Relaxed structures from a DFT study of a free-standing 1.33 nm thick (100) film of Rh (Fm-3m); 7 atomic layers

They can include metastable forms, forms that only their symmetry keeps from distorting, and reference structures, such as a clean host or a free molecule. Many lattices were held, and may come from another functional.

A film (7 Rh atoms), relaxed in PBEsol:
7
Lattice="2.6902 0 0 0 2.6902 0 0 0 26.4" pbc="T T F"
Rh 0 0 7.632
Rh 1.345 1.345 9.431
Rh 0 0 11.314
Rh 1.345 1.345 13.2
Rh 0 0 15.086
Rh 1.345 1.345 16.969
Rh 0 0 18.768

A film (7 Rh atoms), relaxed in r2SCAN:
7
Lattice="2.6902 0 0 0 2.6902 0 0 0 26.4" pbc="T T F"
Rh 0 0 7.565
Rh 1.345 1.345 9.389
Rh 0 0 11.291
Rh 1.345 1.345 13.2
Rh 0 0 15.109
Rh 1.345 1.345 17.011
Rh 0 0 18.835
